Relaxed surfaces of Nb3TaGa2O12 (C2/m)

Miller indices refer to the conventional cell with roughly a = 9.0 Å, b = 6.6 Å, c = 9.1 Å, beta = 131.9°. A slab's termination, or an adsorbate's site, needn't be the most stable one. Unless it was free, the lattice is the bulk crystal's, which may come from another functional.

A (100) slab (8 Ga, 12 Nb, 48 O and 4 Ta atoms), relaxed in r2SCAN:
72
Lattice="6.6226 0 0 0 9.0412 0 0 0 27.9392" pbc="T T F"
O 0 1.461 7.574
O 0 4.487 7.554
O 0 7.545 7.561
Nb 0 2.931 8.713
O 2.045 3.005 8.75
O 4.578 3.005 8.75
Nb 0 6.003 8.65
O 2.071 6.042 8.693
O 4.551 6.042 8.693
Nb 0 8.99 8.807
O 2.069 9.036 8.795
O 4.553 9.036 8.795
Ga 3.311 4.457 8.983
Ta 3.311 7.536 9.126
Ga 3.311 1.582 9.173
O 0 7.516 10.143
O 0 1.547 10.166
O 0 4.529 10.176
O 3.311 4.551 10.824
O 3.311 1.496 11.021
O 3.311 7.539 10.963
Ga 0 1.432 12.136
Ta 0 4.515 12.12
O 1.301 3.031 12.218
O 5.322 3.031 12.218
O 1.295 6.042 12.231
O 5.328 6.042 12.231
Ga 0 7.596 12.232
O 1.331 9.02 12.211
O 5.291 9.02 12.211
Nb 3.311 3.205 12.338
Nb 3.311 5.847 12.377
Nb 3.311 0.058 12.469
O 3.311 1.512 13.737
O 3.311 7.576 13.671
O 3.311 4.529 13.873
O 0 1.525 14.066
O 0 4.541 14.203
O 0 7.519 14.268
Nb 0 5.996 15.47
Nb 0 0.206 15.562
Nb 0 2.848 15.601
O 2.016 0.011 15.709
O 4.606 0.011 15.709
O 2.011 3.023 15.721
O 4.612 3.023 15.721
O 1.98 6.075 15.728
O 4.643 6.075 15.728
Ga 3.311 7.499 15.707
Ta 3.311 1.538 15.819
Ga 3.311 4.622 15.803
O 0 4.557 16.918
O 0 7.555 16.976
O 0 1.503 17.115
O 3.311 1.525 17.764
O 3.311 4.507 17.773
O 3.311 7.579 17.796
Ga 0 4.472 18.766
Ta 0 7.559 18.813
Ga 0 1.597 18.957
O 1.242 6.059 19.145
Nb 3.311 6.104 19.132
O 5.381 6.059 19.145
O 1.24 0.012 19.246
O 5.383 0.012 19.246
O 1.266 3.048 19.189
O 5.356 3.048 19.189
Nb 3.311 3.122 19.226
Nb 3.311 0.05 19.289
O 3.311 1.566 20.385
O 3.311 4.592 20.365
O 3.311 7.55 20.378

A (001) slab (8 Ga, 12 Nb, 48 O and 4 Ta atoms), relaxed in r2SCAN:
72
Lattice="6.6226 0 0 0 9.0088 0 0 0 28.3524" pbc="T T F"
O 1.721 0.033 7.05
O 4.902 0.033 7.05
Nb 0 0.521 7.62
O 0 2.303 7.806
O 3.311 6.773 7.793
Ga 3.311 8.635 7.849
Ga 0 5.373 8.25
O 3.311 4.441 9.431
O 0 0.09 9.451
Nb 3.311 6.271 9.54
O 1.354 6.632 9.747
O 5.268 6.632 9.747
O 1.926 2.076 9.823
O 4.696 2.076 9.823
O 3.311 8.543 9.818
O 0 4.214 9.902
Nb 0 2.29 9.967
Ta 3.311 2.952 10.724
Ta 0 7.513 10.768
O 3.311 6.595 11.659
Nb 3.311 8.493 11.791
O 0 2.004 11.923
O 2.008 4.08 11.907
O 4.615 4.08 11.907
O 1.299 8.579 11.91
O 5.324 8.579 11.91
Nb 0 4.036 11.981
O 3.311 1.534 12.162
O 0 6.156 12.163
Ga 3.311 5.071 13.056
Ga 0 0.516 13.196
O 3.311 8.562 13.814
O 0 4.036 14.063
O 1.981 6.076 14.092
O 4.642 6.076 14.092
Nb 3.311 1.58 14.194
Nb 0 5.999 14.159
O 1.331 1.503 14.26
O 5.292 1.503 14.26
O 3.311 3.543 14.29
O 0 8.026 14.538
Ga 3.311 7.063 15.157
Ga 0 2.508 15.297
O 3.311 1.423 16.189
O 0 6.045 16.19
O 1.304 3.499 16.445
Nb 3.311 3.543 16.371
O 5.319 3.499 16.445
O 3.311 5.575 16.429
O 2.013 8.009 16.443
O 4.61 8.009 16.443
Nb 0 8.095 16.561
O 0 0.984 16.693
Ta 3.311 0.066 17.585
Ta 0 4.627 17.629
Nb 3.311 5.289 18.385
O 3.311 3.365 18.45
O 1.385 5.503 18.53
O 5.238 5.503 18.53
O 0 8.045 18.534
O 1.957 0.946 18.606
O 4.666 0.946 18.606
Nb 0 1.308 18.812
O 0 3.138 18.921
O 3.311 7.489 18.901
Ga 3.311 2.205 20.103
O 3.311 5.276 20.547
Ga 0 7.953 20.503
O 0 0.805 20.56
Nb 3.311 7.058 20.732
O 1.59 7.546 21.302
O 5.032 7.546 21.302

A (20-1) slab (6 Ga, 9 Nb, 36 O and 3 Ta atoms), relaxed in r2SCAN with the first 20 atoms held:
54
Lattice="6.6226 0 0 -3.3113 6.8996 0 0 0 27.9584" pbc="T T F"
O 0 2.653 11.726
Ga 0 6.099 11.841
O 3.311 2.926 12.151
O -1.333 4.892 12.607
O 1.333 4.892 12.607
Nb 3.311 4.892 12.607
O 3.311 6.859 13.064
Ga 0 3.686 13.374
O 3.311 0.232 13.489
O 1.313 2.237 14.101
O 5.309 2.237 14.101
Nb 3.311 2.135 14.172
O 3.311 4.246 14.49
Ta 0 0.941 14.803
O 0 4.535 15.116
Nb 0 6.646 15.433
O -1.998 6.545 15.505
O 1.998 6.545 15.505
O 3.311 1.649 16.117
Ga 3.311 5.095 16.232
Ga 0 0.307 7.173
O 0 3.88 7.885
O -1.957 5.724 8.085
O 1.957 5.724 8.085
Nb 0 5.692 8.357
O 3.311 0.811 8.685
Ga 3.311 4.773 9.03
O 0 1.209 9.114
O 2.028 3.242 9.642
O 4.594 3.242 9.642
Nb 0 3.067 9.731
Ta 3.311 1.854 10.23
O 0 5.196 10.151
O 3.311 5.546 10.72
O 1.999 0.632 11.13
O 4.624 0.632 11.13
Nb 0 0.73 11.087
O 0 1.903 16.61
Nb 0 3.846 16.908
O 1.98 3.918 17.01
O 4.643 3.918 17.01
O 0 5.835 17.494
Ga 3.311 2.63 17.819
O 3.311 6.218 18.027
O 2.046 1.286 18.639
O 4.576 1.286 18.639
Nb 0 1.447 18.769
O 0 3.283 18.851
Ta 0 6.68 19.15
O 3.311 3.716 19.44
Nb 3.311 5.491 19.73
O -1.403 5.836 20.105
O 1.403 5.836 20.105
O 0 0.655 20.372

A (110) slab (6 Ga, 9 Nb, 36 O and 3 Ta atoms), relaxed in r2SCAN with the first 24 atoms held:
54
Lattice="5.5906 0 0 -0.7227 7.6189 0 0 0 29.0295" pbc="T T F"
O 1.998 5.924 12.136
O 4.289 0.801 12.158
O 0.36 3.355 12.161
O 4.871 5.86 12.519
O 1.537 0.826 12.616
O 3.127 3.343 12.632
Nb 3.256 5.267 13.548
Nb 1.532 2.606 13.568
Nb 4.675 7.565 13.588
O -0.063 1.87 14.504
O 1.526 4.387 14.52
O 3.061 6.972 14.618
O 2.704 1.858 14.976
O 4.365 4.412 14.978
O 0.343 6.907 15
Ga 4.312 2.523 15.865
Ta 0.337 5.163 15.924
Ga 2.675 0.183 15.982
O 0.331 3.418 16.847
O 4.283 0.849 16.871
O 1.898 5.913 16.869
O 3.203 3.354 17.229
O 1.459 0.837 17.343
O 4.737 5.939 17.327
O 2.094 5.949 7.351
O 1.494 0.992 7.866
O 4.894 5.856 7.896
O 2.961 3.441 7.976
Nb 0.867 6.816 8.383
Nb 3.357 5.085 8.714
Nb 1.513 2.532 9.098
O 1.404 4.483 9.639
O 2.721 6.897 9.591
O -0.109 2.164 9.816
O 4.255 4.46 10.303
O 0.351 6.937 10.304
O 2.715 1.866 10.367
Ga 0.34 5.053 11.176
Ta 2.738 0 11.267
Ga 4.355 2.707 11.297
Nb 5.497 0.045 18.29
Nb 1.614 2.759 18.273
Nb 3.056 5.051 18.365
O -0.183 1.941 19.184
O 3.111 6.979 19.205
O 1.318 4.493 19.258
O 2.583 1.968 19.699
O 0.267 7.285 19.782
O 3.903 4.298 19.884
Ga 2.664 0.14 20.447
Ta 4.459 2.591 20.657
Ga 1.069 5.091 21.166
O 3.842 1.062 21.59
O 0.151 3.442 21.663
